Relaxed surfaces of ZrPt3 (P63/mmc)

Miller indices refer to the conventional cell with roughly a = 5.7 Å, c = 13.9 Å. A slab's termination, or an adsorbate's site, needn't be the most stable one. Unless it was free, the lattice is the bulk crystal's, which may come from another functional.

A (0001) slab (18 Pt and 6 Zr atoms), relaxed in r2SCAN:
24
Lattice="5.6863 0 0 -2.8431 4.9244 0 0 0 26.6503" pbc="T T F"
Pt 1.389 0.802 7.516
Pt 4.298 0.802 7.516
Pt 2.843 3.321 7.516
Zr 0 3.283 7.644
Zr 0 0 9.721
Pt 2.843 0.027 9.865
Pt 1.445 2.449 9.865
Pt 4.241 2.449 9.865
Zr 0 3.283 12.117
Pt 1.414 0.816 12.176
Pt 4.272 0.816 12.176
Pt 2.843 3.292 12.176
Pt 0 1.633 14.474
Zr 2.843 1.641 14.533
Pt -1.429 4.108 14.474
Pt 1.429 4.108 14.474
Pt -1.398 2.476 16.785
Pt 1.398 2.476 16.785
Pt 0 4.897 16.785
Zr 0 0 16.93
Zr 2.843 1.641 19.007
Pt 0 1.603 19.134
Pt -1.455 4.123 19.134
Pt 1.455 4.123 19.134

A (0001) slab with O added as an adsorbate (1 O, 18 Pt and 6 Zr atoms), relaxed in r2SCAN with the first 16 atoms held:
25
Lattice="5.6863 0 0 -2.8431 4.9244 0 0 0 26.6503" pbc="T T F"
Pt 1.389 0.802 6.266
Pt 4.298 0.802 6.266
Pt 2.843 3.321 6.266
Zr 0 3.283 6.394
Zr 0 0 8.471
Pt 2.843 0.027 8.615
Pt 1.445 2.449 8.615
Pt 4.241 2.449 8.615
Pt 1.414 0.816 10.926
Pt 4.272 0.816 10.926
Zr 0 3.283 10.867
Pt 2.843 3.292 10.926
Pt 0 1.633 13.224
Pt -1.429 4.108 13.224
Pt 1.429 4.108 13.224
Zr 2.843 1.641 13.283
Pt 2.845 0.004 15.514
Pt 4.262 2.459 15.514
Pt 1.33 2.515 15.577
Zr -2.828 4.915 15.62
Pt -1.396 4.089 17.793
Pt 0.099 1.616 17.853
Zr 2.893 1.612 17.902
Pt 1.493 4.031 17.853
O 4.251 0.829 19.136

A (0001) slab with O added as an adsorbate (1 O, 18 Pt and 6 Zr atoms), relaxed in r2SCAN with the first 16 atoms held:
25
Lattice="5.6863 0 0 -2.8431 4.9244 0 0 0 26.6503" pbc="T T F"
Pt 1.389 0.802 6.266
Pt 4.298 0.802 6.266
Pt 2.843 3.321 6.266
Zr 0 3.283 6.394
Zr 0 0 8.471
Pt 2.843 0.027 8.615
Pt 1.445 2.449 8.615
Pt 4.241 2.449 8.615
Pt 1.414 0.816 10.926
Pt 4.272 0.816 10.926
Zr 0 3.283 10.867
Pt 2.843 3.292 10.926
Pt 0 1.633 13.224
Pt -1.429 4.108 13.224
Pt 1.429 4.108 13.224
Zr 2.843 1.641 13.283
Pt 1.375 2.488 15.537
Pt 4.248 2.453 15.502
Pt -0.001 4.871 15.537
Zr 0.051 0.03 15.647
Pt 0.119 1.759 17.849
Pt -1.26 4.148 17.849
Pt 1.565 4.186 17.803
Zr 2.876 1.66 17.911
O 4.144 2.393 19.197

A (0001) slab with CO added as an adsorbate (1 C, 1 O, 18 Pt and 6 Zr atoms), relaxed in r2SCAN with the first 16 atoms held:
26
Lattice="5.6863 0 0 -2.8431 4.9244 0 0 0 26.6503" pbc="T T F"
Pt 1.389 0.802 6.266
Pt 4.298 0.802 6.266
Pt 2.843 3.321 6.266
Zr 0 3.283 6.394
Zr 0 0 8.471
Pt 2.843 0.027 8.615
Pt 1.445 2.449 8.615
Pt 4.241 2.449 8.615
Pt 1.414 0.816 10.926
Pt 4.272 0.816 10.926
Zr 0 3.283 10.867
Pt 2.843 3.292 10.926
Pt 0 1.633 13.224
Pt -1.429 4.108 13.224
Pt 1.429 4.108 13.224
Zr 2.843 1.641 13.283
Pt -1.409 2.481 15.542
Pt 1.409 2.481 15.542
Zr 0 0.01 15.605
Pt 0 4.872 15.589
Zr 2.843 1.611 17.768
Pt 0 1.661 17.844
Pt -1.432 4.112 17.96
Pt 1.432 4.112 17.96
C 2.843 4.084 19.427
O 2.843 4.09 20.599

A (0001) slab with CO added as an adsorbate (1 C, 1 O, 18 Pt and 6 Zr atoms), relaxed in r2SCAN with the first 16 atoms held:
26
Lattice="5.6863 0 0 -2.8431 4.9244 0 0 0 26.6503" pbc="T T F"
Pt 1.389 0.802 6.266
Pt 4.298 0.802 6.266
Pt 2.843 3.321 6.266
Zr 0 3.283 6.394
Zr 0 0 8.471
Pt 2.843 0.027 8.615
Pt 1.445 2.449 8.615
Pt 4.241 2.449 8.615
Pt 1.414 0.816 10.926
Pt 4.272 0.816 10.926
Zr 0 3.283 10.867
Pt 2.843 3.292 10.926
Pt 0 1.633 13.224
Pt -1.429 4.108 13.224
Pt 1.429 4.108 13.224
Zr 2.843 1.641 13.283
Pt 0 4.917 15.525
Zr 0 0.012 15.615
Pt -1.38 2.486 15.574
Pt 1.38 2.486 15.574
Zr 2.843 1.705 17.748
Pt -1.449 4.236 17.846
Pt 1.449 4.236 17.846
Pt 0 1.832 18.04
C 0 1.776 19.9
O 0.001 1.685 21.041

A (0001) slab with CO added as an adsorbate (1 C, 1 O, 18 Pt and 6 Zr atoms), relaxed in r2SCAN with the first 16 atoms held:
26
Lattice="5.6863 0 0 -2.8431 4.9244 0 0 0 26.6503" pbc="T T F"
Pt 1.389 0.802 6.266
Pt 4.298 0.802 6.266
Pt 2.843 3.321 6.266
Zr 0 3.283 6.394
Zr 0 0 8.471
Pt 2.843 0.027 8.615
Pt 1.445 2.449 8.615
Pt 4.241 2.449 8.615
Pt 1.414 0.816 10.926
Pt 4.272 0.816 10.926
Zr 0 3.283 10.867
Pt 2.843 3.292 10.926
Pt 0 1.633 13.224
Pt -1.429 4.108 13.224
Pt 1.429 4.108 13.224
Zr 2.843 1.641 13.283
Zr 0 0 15.6
Pt -1.396 2.477 15.56
Pt 1.396 2.477 15.56
Pt 0 4.895 15.56
Zr 2.843 1.642 17.751
Pt 0 1.629 17.95
Pt -1.432 4.11 17.951
Pt 1.432 4.11 17.95
C -2.841 4.923 19.324
O 0.001 0 20.503
